Relaxed structures: HfS2 on PtTe2

In the stack, the two sheets are strained by up to about 3% to share a cell.

The stack (Hf9Pt7S18Te14), relaxed in r2SCAN+rVV10:
48
Lattice="10.6846 0 0 5.3423 9.2531 0 0 0 23.175" pbc="T T F"
Te 4.58 0.881 7.037
Te 11.448 2.203 7.037
Te 7.632 3.526 7.038
Te 3.815 4.846 7.038
Te 10.684 6.169 7.034
Te 6.869 7.491 7.037
Te 13.737 8.812 7.036
Pt 0 -0.001 8.405
Pt 6.867 1.321 8.405
Pt 3.053 2.644 8.406
Pt 9.923 3.968 8.404
Pt 6.106 5.287 8.407
Pt 12.973 6.61 8.404
Pt 9.159 7.93 8.403
Te 2.292 0.434 9.768
Te 9.158 1.767 9.765
Te 5.344 3.084 9.777
Te 12.214 4.408 9.773
Te 8.398 5.73 9.776
Te 4.573 7.049 9.772
Te 11.445 8.371 9.777
S 2.09 1.201 13.276
S 5.653 1.197 13.262
S 9.213 1.195 13.277
S 3.87 4.283 13.263
S 7.432 4.281 13.263
S 10.99 4.282 13.268
S 5.656 7.367 13.271
S 9.215 7.369 13.261
S 12.776 7.364 13.264
Hf 0.31 0.17 14.737
Hf 3.871 0.17 14.739
Hf 7.433 0.169 14.738
Hf 2.089 3.256 14.739
Hf 5.652 3.254 14.74
Hf 9.214 3.253 14.739
Hf 3.872 6.34 14.739
Hf 7.435 6.339 14.739
Hf 10.994 6.339 14.737
S 3.874 2.227 16.205
S 7.431 2.227 16.206
S 10.994 2.228 16.207
S 5.652 5.311 16.204
S 9.214 5.313 16.207
S 12.775 5.311 16.206
S 7.435 8.394 16.208
S 10.996 8.394 16.206
S 14.554 8.392 16.206
